Relaxed structures from a DFT study of a regular Al-O bond near the interface of amorphous Al2O3 on amorphous InGaZn4O7

They can include metastable forms and reference structures, such as a clean host or a free molecule. Learned potentials proposed many of the starting structures, and made any amorphous part.

A reaction's end (Al52Ga11H2In11O155Zn44), relaxed in r2SCAN:
275
Lattice="11 0 0 0 11 0 0 0 25.5228" pbc="T T T"
Zn 3.581 4.392 0.014
Al 3.454 1.405 0.103
O 5.471 3.691 0.055
O 8.569 7.752 0.2
Zn 0.457 1.293 0.268
Al 10.699 4.569 0.377
Zn 2.194 7.014 0.462
Zn 5.06 8.506 0.455
Zn 10.507 7.875 0.58
O 6.943 9.701 0.579
Ga 6.796 0.467 0.652
In 7.608 5.79 0.698
O 3.217 8.918 0.782
O 3.009 5.59 1.399
Zn 8.633 2.363 1.527
O 6.017 7.146 1.454
O 3.889 1.829 1.71
O 10.381 1.527 1.862
O 7.697 4.009 2.051
O 10.867 4.452 2.148
O 0.908 7.573 2.1
O 6.873 1.386 2.189
In 7.738 8.404 2.19
In 5.656 3.202 2.315
Zn 4.442 6.491 2.442
O 8.726 6.561 2.535
Zn 1.387 5.637 2.63
Zn 2.362 8.913 2.703
O 1.679 10.708 2.77
Zn 10.748 10.868 2.869
O 9.543 9.329 2.967
Ga 3.014 0.939 3.124
Zn 0.316 2.752 3.209
O 4.829 4.859 3.365
Zn 10.519 7.674 3.582
O 3.791 7.914 3.629
In 8.922 4.803 3.679
O 6.946 9.607 3.654
O 4.393 10.97 3.838
Zn 6.304 0.641 3.932
O 2.136 2.415 3.85
O 5.478 2.5 4.413
O 1.948 5.465 4.49
Zn 5.251 8.978 4.472
Ga 8.649 10.014 4.631
O 10.165 3.335 4.727
O 10.287 0.151 4.815
In 3.398 3.823 4.768
Zn 5.717 5.767 4.867
O 0.943 8.402 4.858
O 9.95 6.316 5.05
Zn 2.607 7.292 5.111
O 7.548 5.037 5.299
O 7.681 0.438 5.387
Zn 0.92 10.303 5.467
O 6.35 7.418 5.563
Zn 4.314 0.577 5.714
In 0.361 4.798 5.792
O 8.922 8.653 5.84
Zn 9.442 1.616 5.902
Ga 8.122 6.875 5.93
O 4.674 4.673 6.141
O 2.463 0.258 6.188
In 6.467 3.262 6.21
O 5.051 9.787 6.24
In 10.754 7.915 6.632
O 1.901 3.59 6.676
O 3.297 7.734 6.852
Zn 6.658 10.812 6.944
Zn 1.561 1.678 7.037
O 5.43 1.478 7.066
O 8.219 2.481 7.162
Zn 5.39 8.158 7.256
O 0.789 9.521 7.436
Zn 2.928 9.622 7.386
O 0.614 6.162 7.468
O 10.741 1.493 7.586
O 8.749 6.876 7.747
Zn 4.702 5.123 8.019
Zn 2.381 6.808 8.242
O 6.266 4.037 8.26
O 6.773 9.609 8.445
Zn 9.732 2.886 8.528
Ga 2.006 3.86 8.538
Zn 4.261 1.209 8.584
O 5.616 6.767 8.554
Zn 0.064 10.858 8.635
Zn 7.022 2.335 8.79
O 2.61 2.153 8.94
Zn 7.32 5.63 8.857
Zn 10.269 5.722 8.945
O 3.883 10.325 8.946
In 8.38 8.504 9.146
O 3.141 5.139 9.181
O 0.425 4.002 9.436
O 8.817 4.481 9.352
O 9.54 10.147 9.708
O 5.711 1.398 9.948
O 2.382 7.751 9.869
O 8.597 2.049 10.08
Zn 5.717 10.234 10.074
O 10.441 7.16 10.247
O 1.183 10.985 10.253
O 7.539 7.092 10.44
Zn 5.54 7.303 10.401
In 2.863 9.633 10.691
Ga 8.579 0.38 10.825
In 2.153 1.718 10.986
Ga 1.084 7.283 11.045
Ga 8.447 3.691 11.092
Zn 3.48 5.129 11.212
O 4.777 8.86 11.264
Ga 5.446 2.478 11.389
O 6.629 3.909 11.358
Zn 0.424 4.414 11.374
Zn 10.81 10.007 11.391
O 7.184 10.387 11.362
O 3.756 3.214 11.641
Zn 8.997 6.955 11.722
O 3.467 0.335 11.845
O 9.621 4.953 11.84
O 4.947 6.149 11.949
O 1.192 8.825 12.05
O 1.704 5.794 12.055
O 9.787 0.419 12.208
O 0.741 2.678 12.181
Zn 6.486 5.32 12.748
O 9.386 8.634 12.671
O 8.462 2.653 12.892
Zn 4.724 7.844 12.969
Zn 7.741 9.579 13.006
O 5.652 1.612 13.133
Ga 10.187 1.991 13.125
Al 4.122 0.56 13.433
O 7.998 6.225 13.622
Zn 0.009 8.601 13.674
Zn 9.667 5.293 13.777
Zn 4.28 3.317 13.901
O 3.001 7.55 13.871
Al 1.987 6.098 13.982
Ga 7.104 2.436 14.098
Zn 1.579 2.697 14.133
O 6.319 8.302 14.112
O 2.713 4.464 14.219
O 0.208 6.686 14.228
O 3.217 1.698 14.333
O 6.163 4.077 14.313
O 4.213 9.998 14.331
O 0.199 1.273 14.435
O 10.532 3.749 14.377
O 7.211 10.602 14.611
O 1.224 9.63 14.844
Al 2.848 8.937 14.924
Al 7.567 7.311 14.957
Al 5.772 9.742 15.222
Al 0.359 0.008 15.55
O 7.774 1.88 15.762
O 9.005 7.854 15.861
Al 8.116 0.176 15.966
Al 5.874 4.765 16.025
O 4.368 5.744 15.98
O 1.833 6.053 15.981
Al 0.186 6.715 16.045
O 9.711 10.441 15.977
Al 10.742 3.79 16.089
Al 2.979 4.465 16.092
O 1.485 3.287 16.242
O 4.578 3.285 16.158
O 6.886 6.348 16.262
O 5.31 0.173 16.529
O 10.078 5.433 16.575
O 3.172 8.442 16.584
O 6.268 8.874 16.694
O 7.355 4.136 16.975
Al 9.721 8.976 16.969
O 0.906 0.531 17.062
Al 4.814 1.798 17.063
O 0.312 8.191 17.075
O 9.841 2.857 17.213
Al 3.486 6.542 17.354
Al 1.604 2.011 17.48
Al 7.946 2.535 17.499
Al 8.464 5.421 17.466
O 7.71 10.968 17.718
Al 6.408 7.463 17.799
Al 1.9 8.669 17.808
O 3.264 1.543 17.929
O 3.05 4.785 17.871
Al 6.036 10.23 17.928
O 6.148 2.3 18.206
O 4.996 6.593 18.433
O 7.753 6.612 18.597
O 2.411 7.228 18.623
O 9.482 9.424 18.683
O 2.154 10.041 18.849
O 1.077 2.957 18.886
Al 10.166 3.087 19.046
O 9.133 4.572 19.037
O 8.78 1.879 19.067
O 6.015 8.844 19.097
Al 8.918 0.118 19.211
Al 3.267 0.338 19.227
O 5.024 0.098 19.281
Al 2.443 4.208 19.362
Al 5.703 3.114 19.684
O 3.893 3.2 19.988
O 6.433 4.692 20.056
O 1.145 5.3 20.066
Al 8.188 5.606 20.129
Al 5.188 5.955 20.066
Al 9.998 8.48 20.069
O 0.723 8.396 20.201
O 10.677 0.236 20.289
Al 2.045 6.973 20.333
Al 1.172 10.12 20.449
O 9.354 6.958 20.468
Al 5.045 8.661 20.559
O 7.747 10.834 20.569
Al 6.096 0.381 20.718
O 3.572 5.651 20.657
O 2.462 0.363 20.851
O 10.503 3.046 20.891
O 3.319 8.382 20.985
O 5.752 2.054 21.114
O 5.861 7.179 21.196
Al 0.593 4.328 21.389
Al 10.678 1.456 21.629
O 9.487 9.161 21.644
O 5.29 10.069 21.634
Al 4.025 2.883 21.747
H 4.098 0.719 21.912
O 2.256 3.717 22.009
O 8.392 5.512 22.03
O 1.839 6.666 22.148
Al 9.029 7.268 22.189
Al 8.403 10.466 22.235
O 0.935 10.021 22.442
O 9.205 1.113 22.521
Al 3.296 5.42 22.517
Al 2.188 0.315 22.696
O 3.829 1.294 22.652
O 4.723 4.166 22.763
Al 2.971 8.103 22.751
O 0.983 1.664 22.883
O 10.853 4.723 22.962
O 7.635 7.908 23.026
O 6.835 0.272 23.113
Al 5.994 7.153 23.086
O 4.217 6.874 23.173
Al 8.986 4.535 23.338
O 10.436 7.453 23.269
O 7.563 3.334 23.383
Al 10.601 9.256 23.446
Al 5.207 10.322 23.408
O 3.339 9.888 23.467
Al 7.928 1.627 23.611
Al 0.839 6.358 23.682
Al 1.583 3.304 23.773
O 8.962 9.929 23.911
Al 6.049 4.189 23.97
O 2.275 5.09 24.052
O 5.767 8.792 24.142
O 6.528 5.843 24.228
O 1.964 7.881 24.24
H 5.333 1.439 24.489
O 3.031 2.733 24.647
Al 7.728 8.846 24.588
O 5.064 0.633 24.971
Al 2.094 9.549 25.035
O 0.421 3.142 25.148
O 9.103 4.709 25.106
O 0.277 9.486 25.144
O 2.101 0.353 25.235
O 8.061 1.478 25.334
O 0.348 6.139 25.427

A reaction's end (Al52Ga11H2In11O155Zn44), relaxed in HSE06:
275
Lattice="11 0 0 0 11 0 0 0 25.5228" pbc="T T T"
Al 3.629 1.335 0.031
Zn 3.579 4.365 0.048
O 8.585 7.733 0.147
Zn 0.573 1.336 0.168
O 5.524 3.879 0.157
Al 10.696 4.586 0.31
Zn 2.273 6.907 0.261
Zn 5.061 8.547 0.316
Zn 10.537 7.901 0.434
Ga 6.671 0.492 0.477
O 7.126 9.752 0.518
In 7.588 5.825 0.653
O 3.149 8.759 0.726
Zn 8.624 2.295 1.4
O 2.999 5.607 1.417
O 6.008 7.201 1.404
H 4.681 10.155 1.646
O 3.96 1.85 1.692
O 10.447 1.56 1.808
O 7.784 3.985 2.044
O 6.875 1.353 2.09
O 10.872 4.487 2.092
O 0.828 7.604 2.105
In 7.753 8.465 2.076
H 5.235 10.001 2.122
In 5.739 3.199 2.256
Zn 4.455 6.532 2.382
O 8.63 6.594 2.55
Zn 1.357 5.721 2.551
Zn 2.341 8.877 2.573
Zn 10.712 10.905 2.776
O 9.531 9.369 2.937
O 1.692 10.682 3.037
Ga 3.057 0.986 3.07
Zn 0.329 2.812 3.139
O 4.863 4.878 3.3
In 8.934 4.834 3.632
Zn 10.476 7.704 3.554
O 3.791 7.936 3.615
O 6.94 9.588 3.607
O 2.171 2.471 3.793
O 4.387 0.107 3.942
Zn 6.306 0.688 3.883
O 5.636 2.582 4.346
O 1.951 5.484 4.436
Zn 5.314 8.912 4.473
In 3.421 3.888 4.633
Ga 8.632 10.008 4.572
O 10.209 3.412 4.67
O 10.274 0.164 4.768
Zn 5.76 5.701 4.829
O 0.915 8.395 4.882
O 9.962 6.312 5.015
Zn 2.603 7.336 5.077
Zn 1.038 10.341 5.121
O 7.588 5.03 5.286
O 7.677 0.41 5.363
O 6.328 7.359 5.557
In 0.382 4.838 5.729
Zn 4.229 0.442 5.817
O 8.914 8.624 5.752
Zn 9.415 1.521 5.945
Ga 8.111 6.867 5.902
O 4.636 4.633 6.084
O 2.364 0.19 6.245
In 6.46 3.225 6.188
O 5.115 9.732 6.213
In 10.725 7.942 6.6
O 1.795 3.581 6.67
O 3.232 7.732 6.856
Zn 6.645 10.804 6.927
O 5.38 1.46 7.042
Zn 1.504 1.659 7.049
O 8.192 2.454 7.149
Zn 5.295 8.13 7.25
O 0.552 6.155 7.417
Zn 2.702 9.567 7.502
O 10.689 1.458 7.61
O 0.71 9.399 7.6
O 8.731 6.924 7.722
Zn 4.684 5.117 7.973
O 6.26 4.049 8.189
Zn 2.307 6.789 8.245
Ga 1.968 3.836 8.525
O 5.6 6.758 8.543
O 6.778 9.669 8.478
Zn 4.236 1.181 8.599
Zn 9.7 2.861 8.555
Zn 0.026 10.831 8.672
Zn 6.991 2.368 8.806
Zn 7.312 5.637 8.838
O 2.556 2.122 8.897
O 3.828 10.297 8.927
Zn 10.253 5.723 8.96
O 3.114 5.121 9.111
In 8.338 8.52 9.143
O 8.791 4.476 9.346
O 0.397 4.009 9.425
O 9.498 10.132 9.73
O 5.686 1.409 9.943
O 2.385 7.726 9.877
O 8.559 2.049 10.085
Zn 5.712 10.249 10.113
O 10.463 7.121 10.278
O 1.177 10.971 10.271
O 7.544 7.099 10.416
Zn 5.533 7.282 10.404
In 2.853 9.613 10.703
Ga 8.564 0.384 10.847
In 2.149 1.694 10.986
Ga 8.426 3.684 11.112
Ga 1.101 7.264 11.072
Zn 3.475 5.108 11.231
O 4.77 8.849 11.249
Ga 5.407 2.476 11.403
O 6.608 3.896 11.362
Zn 0.41 4.403 11.39
Zn 10.787 9.978 11.415
O 7.169 10.415 11.406
O 3.706 3.184 11.498
Zn 8.991 6.959 11.732
O 3.489 0.319 11.824
O 9.603 4.935 11.85
O 4.95 6.145 11.947
O 1.204 8.814 12.049
O 1.714 5.769 12.058
O 9.798 0.436 12.187
O 0.736 2.662 12.163
O 9.414 8.653 12.658
Zn 6.473 5.301 12.783
O 8.466 2.642 12.894
Zn 4.74 7.853 12.984
Zn 7.756 9.585 13.039
O 5.631 1.64 13.141
Ga 10.195 1.986 13.134
Al 4.123 0.536 13.424
O 8.003 6.241 13.615
Zn 0.03 8.579 13.7
Zn 9.67 5.289 13.802
O 3.015 7.537 13.884
Al 2.019 6.072 14.033
Ga 7.122 2.423 14.119
Zn 1.577 2.695 14.149
Zn 4.318 3.252 14.086
O 6.346 8.329 14.11
O 2.739 4.432 14.234
O 0.236 6.671 14.239
O 3.193 1.661 14.294
O 6.193 4.069 14.342
O 4.233 9.989 14.343
O 0.202 1.258 14.431
O 10.545 3.741 14.396
O 7.217 10.639 14.62
O 1.248 9.634 14.844
Al 2.863 8.924 14.948
Al 7.57 7.317 14.975
Al 5.795 9.763 15.259
Al 0.377 0.007 15.562
O 7.806 1.888 15.77
O 9.039 7.831 15.844
Al 8.134 0.181 15.986
O 4.354 5.688 16.009
O 1.837 6.007 15.992
O 9.723 10.425 15.959
Al 10.771 3.779 16.111
Al 2.972 4.435 16.146
Al 5.902 4.774 16.057
Al 0.205 6.706 16.06
O 4.599 3.242 16.162
O 6.819 6.373 16.232
O 1.503 3.26 16.261
O 5.335 0.16 16.561
O 10.112 5.423 16.588
O 3.188 8.412 16.59
O 6.362 8.897 16.702
O 7.402 4.156 16.974
Al 9.738 8.965 16.961
O 0.916 0.541 17.065
Al 4.848 1.78 17.112
O 0.337 8.188 17.064
O 9.858 2.879 17.242
Al 3.513 6.49 17.398
Al 1.628 2.001 17.529
Al 7.971 2.539 17.522
Al 8.552 5.368 17.535
O 7.743 0.005 17.726
Al 6.423 7.455 17.791
Al 1.927 8.648 17.828
O 3.294 1.532 17.94
O 3.079 4.724 17.929
Al 6.088 10.242 17.978
O 6.176 2.335 18.204
O 5.022 6.563 18.433
O 7.781 6.594 18.563
O 2.419 7.188 18.615
O 9.492 9.43 18.659
O 2.223 10.031 18.833
O 1.101 2.938 18.922
O 8.799 1.896 19.079
Al 10.204 3.073 19.094
O 9.17 4.571 19.088
O 5.996 8.817 19.078
Al 8.947 0.136 19.229
Al 3.335 0.335 19.243
O 5.093 0.126 19.324
Al 2.516 4.177 19.477
Al 5.744 3.095 19.714
O 6.453 4.689 20.045
Al 10.013 8.496 20.045
O 3.949 3.104 20.102
O 1.145 5.284 20.056
Al 8.184 5.622 20.14
Al 5.194 5.93 20.07
O 0.739 8.406 20.135
O 10.681 0.251 20.254
Al 2.034 6.946 20.319
O 9.344 6.988 20.448
Al 1.184 10.142 20.41
O 7.761 10.809 20.544
O 3.578 5.572 20.631
Al 5.053 8.639 20.562
O 2.45 0.416 20.778
Al 6.112 0.341 20.86
O 10.54 3.027 20.932
O 3.322 8.326 20.959
O 5.912 2.066 21.139
O 5.858 7.151 21.185
Al 0.577 4.359 21.412
O 9.521 9.182 21.616
Al 10.755 1.426 21.655
O 5.307 9.978 21.656
Al 4.27 2.628 21.839
O 2.189 3.762 22.042
O 8.367 5.555 22.009
O 1.842 6.62 22.116
Al 9.023 7.303 22.164
Al 8.423 10.491 22.206
O 0.957 10.069 22.345
O 9.242 1.135 22.505
Al 3.289 5.331 22.499
Al 2.359 0.315 22.566
Al 2.98 8.065 22.719
O 3.966 1.144 22.756
O 4.717 4.077 22.814
O 1.077 1.61 22.922
O 10.784 4.82 22.942
O 6.85 0.322 22.974
O 7.635 7.939 22.994
Al 5.982 7.216 23.073
O 4.214 6.83 23.158
O 10.431 7.489 23.242
Al 8.953 4.593 23.324
Al 10.629 9.298 23.35
O 7.558 3.386 23.38
Al 5.079 10.562 23.376
Al 7.906 1.665 23.526
O 3.265 9.841 23.47
Al 0.806 6.356 23.616
Al 1.657 3.26 23.759
O 8.991 9.946 23.858
Al 6.047 4.217 23.994
O 2.292 5.093 24.084
O 5.761 8.867 24.086
O 6.538 5.879 24.207
O 1.913 7.871 24.159
Al 7.74 8.888 24.536
O 3.015 2.722 24.759
Al 2.108 9.553 24.972
O 5.067 0.422 25.059
O 0.4 3.163 25.075
O 9.083 4.742 25.103
O 0.296 9.532 25.066
O 8.025 1.494 25.248
O 0.356 6.153 25.395
O 2.19 0.298 25.497

A reaction's end (Al52Ga11H2In11O155Zn44), relaxed in HSE06:
275
Lattice="11 0 0 0 11 0 0 0 25.5228" pbc="T T T"
Zn 3.591 4.388 0.021
O 5.585 4.022 0.227
O 8.499 7.82 0.176
Al 10.73 4.592 0.303
Zn 5.034 8.674 0.345
Zn 0.859 1.435 0.353
Zn 2.204 6.982 0.365
Zn 10.483 7.873 0.412
In 7.581 5.864 0.602
O 6.886 9.826 0.579
O 3.143 8.946 0.722
Ga 6.817 0.597 0.834
O 5.077 1.405 1.181
O 2.542 1.353 1.404
Zn 8.831 2.389 1.408
O 2.999 5.622 1.409
O 6.001 7.242 1.402
O 10.543 1.576 1.872
H 4.796 0.93 2.009
O 7.894 4.093 2.006
O 10.874 4.503 2.097
O 0.851 7.577 2.097
In 7.704 8.49 2.105
In 5.978 3.296 2.296
Zn 4.464 6.526 2.349
O 7.371 1.401 2.397
Zn 1.372 5.705 2.576
O 8.699 6.675 2.589
Zn 2.317 8.879 2.567
Zn 10.623 10.93 2.857
O 9.472 9.384 2.97
Ga 2.707 0.892 3.128
Zn 0.349 2.857 3.176
O 4.895 4.884 3.291
O 1.517 10.501 3.291
Zn 10.449 7.711 3.533
O 4.38 0.294 3.589
O 3.784 7.927 3.594
O 6.9 9.626 3.637
In 8.982 4.89 3.651
O 2.145 2.478 3.927
Zn 6.406 0.725 3.96
O 5.67 2.605 4.318
O 1.971 5.464 4.447
Zn 5.311 8.861 4.444
In 3.452 3.889 4.631
Ga 8.6 9.995 4.631
O 10.217 3.447 4.687
Zn 5.745 5.734 4.838
O 10.203 0.144 4.85
O 0.858 8.283 4.907
O 9.937 6.291 5.084
Zn 2.587 7.334 5.067
O 7.562 5.04 5.27
Zn 0.92 10.243 5.302
O 7.642 0.371 5.473
Zn 4.229 0.518 5.566
O 6.322 7.384 5.583
In 0.397 4.845 5.758
O 8.889 8.608 5.797
Ga 8.107 6.852 5.928
Zn 9.39 1.496 6.011
O 4.653 4.638 6.085
O 4.974 9.775 6.115
O 2.408 0.249 6.15
In 6.466 3.248 6.202
In 10.699 7.906 6.641
O 1.807 3.609 6.702
O 3.252 7.73 6.842
O 5.305 1.482 6.935
Zn 6.509 10.805 6.938
Zn 1.522 1.682 6.989
O 8.193 2.485 7.17
Zn 5.309 8.166 7.249
O 0.738 9.5 7.417
Zn 2.816 9.623 7.378
O 0.557 6.154 7.462
O 10.718 1.482 7.615
O 8.721 6.916 7.752
Zn 4.674 5.125 7.977
O 6.246 4.052 8.202
Zn 2.33 6.797 8.235
O 6.658 9.58 8.413
Zn 4.23 1.205 8.537
O 5.593 6.756 8.542
Zn 9.739 2.872 8.584
Ga 1.965 3.836 8.552
Zn 0.055 10.827 8.638
Zn 7.025 2.407 8.834
O 2.552 2.119 8.9
Zn 7.303 5.635 8.863
O 3.828 10.319 8.902
Zn 10.248 5.719 8.995
O 3.113 5.125 9.127
In 8.271 8.53 9.142
O 8.782 4.471 9.367
O 0.393 4.003 9.453
O 9.49 10.123 9.653
O 5.689 1.412 9.902
O 2.354 7.736 9.857
O 8.577 2.046 10.093
Zn 5.663 10.253 10.094
O 10.468 7.12 10.299
O 1.157 10.952 10.259
O 7.532 7.095 10.426
Zn 5.516 7.272 10.404
In 2.836 9.611 10.669
Ga 8.574 0.363 10.803
In 2.141 1.683 10.974
Ga 8.432 3.678 11.137
Ga 1.109 7.252 11.085
Zn 3.478 5.097 11.241
O 4.747 8.842 11.232
O 7.193 10.342 11.313
Ga 5.401 2.464 11.382
O 6.609 3.882 11.362
Zn 0.412 4.398 11.423
Zn 10.772 9.937 11.398
O 3.704 3.175 11.486
Zn 8.988 6.952 11.736
O 3.499 0.313 11.783
O 9.604 4.934 11.868
O 4.949 6.138 11.953
O 1.212 8.809 12.05
O 1.722 5.761 12.07
O 9.784 0.404 12.162
O 0.722 2.637 12.15
O 9.423 8.652 12.645
Zn 6.472 5.293 12.791
O 8.471 2.628 12.899
Zn 4.728 7.856 12.976
Zn 7.754 9.58 13.007
O 5.636 1.614 13.112
Ga 10.191 1.948 13.112
Al 4.114 0.532 13.393
O 8.004 6.239 13.619
Zn 0.034 8.574 13.703
Zn 9.676 5.297 13.825
O 3.022 7.534 13.902
Ga 7.115 2.398 14.114
Zn 4.308 3.241 14.086
Al 2.031 6.068 14.061
O 6.352 8.339 14.07
O 3.173 1.66 14.244
Zn 1.555 2.699 14.156
O 2.734 4.423 14.248
O 6.183 4.045 14.336
O 0.252 6.676 14.265
O 4.229 9.99 14.314
O 0.182 1.252 14.43
O 10.575 3.755 14.398
O 7.225 10.648 14.587
O 1.247 9.642 14.828
Al 7.557 7.326 14.972
Al 2.86 8.935 14.95
Al 5.795 9.773 15.221
Al 0.37 0.001 15.56
O 7.81 1.878 15.764
O 9.007 7.844 15.859
Al 8.132 0.169 15.977
O 4.346 5.662 16.025
O 1.857 6.002 16.021
O 9.72 10.418 15.956
Al 10.783 3.783 16.116
Al 5.9 4.763 16.052
Al 0.232 6.708 16.088
O 4.586 3.214 16.161
Al 2.982 4.4 16.17
O 6.788 6.37 16.204
O 1.506 3.243 16.278
O 5.341 0.164 16.525
O 10.123 5.431 16.591
O 3.178 8.448 16.597
O 6.338 8.885 16.655
O 7.406 4.156 16.96
Al 9.729 8.966 16.974
O 0.916 0.528 17.06
Al 4.837 1.76 17.128
O 0.336 8.204 17.065
O 9.855 2.892 17.24
Al 3.485 6.467 17.406
Al 7.973 2.537 17.51
Al 8.566 5.355 17.538
Al 1.621 1.984 17.551
O 7.741 10.975 17.716
Al 6.416 7.442 17.759
Al 1.926 8.681 17.842
Al 6.081 10.223 17.93
O 3.285 1.513 17.961
O 3.085 4.694 17.955
O 6.183 2.321 18.197
O 5.005 6.577 18.431
O 7.771 6.581 18.541
O 2.376 7.184 18.594
O 9.514 9.438 18.677
O 1.094 2.912 18.948
O 2.199 10.046 18.882
O 6.038 8.81 19.036
O 8.798 1.885 19.061
Al 10.198 3.077 19.098
O 9.171 4.579 19.087
Al 8.962 0.132 19.238
O 5.081 0.108 19.276
Al 3.313 0.345 19.307
Al 2.544 4.154 19.525
Al 5.765 3.061 19.722
O 6.465 4.658 20.028
Al 5.205 5.894 20.046
O 3.975 3.027 20.123
O 1.143 5.271 20.054
Al 8.182 5.634 20.136
Al 10.024 8.524 20.084
O 0.748 8.413 20.203
O 10.674 0.255 20.29
Al 2.022 6.935 20.303
O 9.317 7.021 20.446
Al 5.092 8.576 20.503
Al 1.191 10.155 20.5
O 3.6 5.501 20.601
O 7.785 10.808 20.562
Al 6.119 0.298 20.76
O 2.479 0.381 20.878
O 10.48 3.051 20.928
O 3.382 8.227 20.896
O 5.958 2.005 21.132
O 5.918 7.107 21.142
Al 0.579 4.336 21.409
O 5.393 9.92 21.58
Al 10.707 1.458 21.669
O 9.528 9.194 21.667
Al 4.327 2.549 21.86
O 2.215 3.769 22.005
O 8.391 5.541 22.004
O 1.872 6.593 22.099
Al 9.038 7.291 22.177
Al 8.402 10.486 22.244
O 0.926 10.086 22.427
O 9.201 1.133 22.545
Al 3.316 5.266 22.471
Al 2.297 0.342 22.748
Al 3.051 7.964 22.669
O 4.026 1.072 22.788
O 1.041 1.723 22.836
O 4.76 4.016 22.815
O 10.806 4.805 22.948
Al 6.022 7.178 23.037
O 7.65 7.954 22.985
O 6.816 0.268 23.099
O 4.276 6.733 23.101
Al 8.974 4.568 23.317
O 10.45 7.471 23.251
O 3.353 9.65 23.32
Al 5.041 10.455 23.262
O 7.569 3.362 23.41
Al 10.596 9.293 23.386
Al 7.873 1.631 23.597
Al 0.847 6.335 23.615
Al 1.693 3.254 23.748
O 8.963 9.956 23.922
Al 6.07 4.213 24.009
O 2.313 5.056 24.065
O 5.772 8.811 24.084
O 6.602 5.868 24.167
O 2 7.777 24.162
Al 7.645 8.938 24.526
O 2.146 0.281 24.7
O 3.136 2.715 24.714
Al 2.114 9.485 24.802
H 4.741 0.048 24.914
O 0.479 3.184 25.111
O 9.111 4.755 25.098
O 0.318 9.42 25.085
O 7.964 1.568 25.341
O 0.364 6.16 25.393
Al 3.534 1.196 25.461
